Relaxed crystal structures

CsMnAuTe2 (Cmme), relaxed in r2SCAN+rVV10:
{"group": "Cmme", "cell": {"a": 6.514, "b": 15.087, "c": 6.809}, "sites": [["Cs", "4g", 0, 0.25, 0.2823], ["Mn", "4a", 0.25, 0, 0], ["Au", "4d", 0, 0, 0.5], ["Te", "8m", 0, 0.1111, 0.7907]]}

Cs2MnAuAs (P4/nmm), relaxed in r2SCAN+rVV10:
{"group": "P4/nmm", "origin": 2, "cell": {"a": 4.254, "c": 20.541}, "sites": [["Mn", "2a", 0.75, 0.25, 0], ["As", "2c", 0.25, 0.25, 0.067], ["Cs", "2c", 0.25, 0.25, 0.8328], ["Au", "2c", 0.25, 0.25, 0.2789], ["Cs", "2c", 0.25, 0.25, 0.6314]]}

K2MnAuAs (P4/nmm), relaxed in r2SCAN+rVV10:
{"group": "P4/nmm", "origin": 2, "cell": {"a": 4.249, "c": 14.486}, "sites": [["Mn", "2a", 0.75, 0.25, 0], ["As", "2c", 0.25, 0.25, 0.0992], ["K", "2c", 0.25, 0.25, 0.8053], ["Au", "2c", 0.25, 0.25, 0.3254], ["K", "2c", 0.25, 0.25, 0.5788]]}

LiMnAuTe2 (P3m1), relaxed in r2SCAN+rVV10:
{"group": "P3m1", "cell": {"a": 4.345, "c": 7.346}, "sites": [["Li", "1a", 0, 0, 0], ["Te", "1b", "1/3", "2/3", 0.2074], ["Te", "1c", "2/3", "1/3", 0.7599], ["Mn", "1b", "1/3", "2/3", 0.5837], ["Au", "1c", "2/3", "1/3", 0.3867]]}

Ca2Mn2AuP3 (P3m1), relaxed in r2SCAN+rVV10:
{"group": "P3m1", "cell": {"a": 4.137, "c": 10.758}, "sites": [["P", "1b", "1/3", "2/3", 0], ["Au", "1c", "2/3", "1/3", -0.013], ["Ca", "1a", 0, 0, 0.182], ["P", "1c", "2/3", "1/3", 0.3454], ["Mn", "1b", "1/3", "2/3", 0.4146], ["Mn", "1c", "2/3", "1/3", 0.5679], ["P", "1b", "1/3", "2/3", 0.6364], ["Ca", "1a", 0, 0, 0.8012]]}

Ba2Mn2AuP3 (P3m1), relaxed in r2SCAN+rVV10:
{"group": "P3m1", "cell": {"a": 4.272, "c": 12.019}, "sites": [["P", "1b", "1/3", "2/3", 0], ["Au", "1c", "2/3", "1/3", 0.0001], ["Ba", "1a", 0, 0, 0.1954], ["P", "1c", "2/3", "1/3", 0.3705], ["Mn", "1b", "1/3", "2/3", 0.4295], ["Mn", "1c", "2/3", "1/3", 0.5695], ["P", "1b", "1/3", "2/3", 0.6287], ["Ba", "1a", 0, 0, 0.8044]]}

KMn2AuAs2 (I4mm), relaxed in r2SCAN+rVV10:
{"group": "I4mm", "cell": {"a": 4.397, "c": 14.851}, "sites": [["Au", "2a", 0, 0, 0], ["As", "2a", 0, 0, 0.1651], ["As", "2a", 0, 0, 0.8376], ["K", "2a", 0, 0, 0.5353], ["Mn", "4b", 0, 0.5, 0.2534]]}

NaMn2AuAs2 (I4mm), relaxed in r2SCAN+rVV10:
{"group": "I4mm", "cell": {"a": 4.201, "c": 15.175}, "sites": [["Au", "2a", 0, 0, 0], ["As", "2a", 0, 0, 0.1607], ["As", "2a", 0, 0, 0.8414], ["Na", "2a", 0, 0, 0.5649], ["Mn", "4b", 0, 0.5, 0.2537]]}

RbMn2AuAs2 (I4/mmm), relaxed in r2SCAN+rVV10:
{"group": "I4/mmm", "cell": {"a": 4.49, "c": 14.686}, "sites": [["Rb", "2a", 0, 0, 0], ["Mn", "4d", 0, 0.5, 0.25], ["Au", "2b", 0, 0, 0.5], ["As", "4e", 0, 0, 0.3341]]}

KMn2AuP2 (I4mm), relaxed in r2SCAN+rVV10:
{"group": "I4mm", "cell": {"a": 4.285, "c": 14.106}, "sites": [["Au", "2a", 0, 0, 0], ["P", "2a", 0, 0, 0.1677], ["P", "2a", 0, 0, 0.8358], ["K", "2a", 0, 0, 0.5354], ["Mn", "4b", 0, 0.5, 0.2541]]}

NaMn2AuP2 (I4mm), relaxed in r2SCAN+rVV10:
{"group": "I4mm", "cell": {"a": 4.083, "c": 14.4}, "sites": [["Au", "2a", 0, 0, 0], ["P", "2a", 0, 0, 0.1633], ["P", "2a", 0, 0, 0.8395], ["Na", "2a", 0, 0, 0.5656], ["Mn", "4b", 0, 0.5, 0.2541]]}

NaMn2AuP2 (I4mm), relaxed in HSE06:
{"group": "I4mm", "cell": {"a": 4.247, "c": 14.496}, "sites": [["Au", "2a", 0, 0, 0], ["P", "2a", 0, 0, 0.1618], ["P", "2a", 0, 0, 0.84], ["Na", "2a", 0, 0, 0.5655], ["Mn", "4b", 0, 0.5, 0.2552]]}
